Relaxed structures from a DFT study of gaseous MoH4; name: molybdenum tetrahydride

They can include metastable forms and fragments. An ion may have rearranged or come apart. Learned potentials proposed many of the starting structures.

The neutral form of MoH4 (4 H and 1 Mo atoms, triplet), relaxed in ωB97X-D3(BJ):
5
pbc="F F F"
Mo 0.001 0.001 0.001
H -0.101 1.379 -0.967
H -0.894 0.235 1.412
H 1.614 -0.293 0.398
H -0.62 -1.321 -0.843

The cation of MoH4 (4 H and 1 Mo atoms, charge +1, quartet), relaxed in ωB97X-D3(BJ):
5
pbc="F F F"
Mo -0.296 0.696 0.598
H 0.412 1.343 -0.749
H -1.425 -0.38 0.038
H 1.003 -0.643 0.108
H 0.306 -1.016 0.004

The anion of MoH4 (4 H and 1 Mo atoms, charge -1, quartet), relaxed in ωB97X-D3(BJ):
5
pbc="F F F"
Mo 0.01 0.011 -0.003
H -0.25 1.246 -1.263
H -0.628 0.151 1.645
H 1.568 -0.301 0.803
H -0.699 -1.106 -1.182
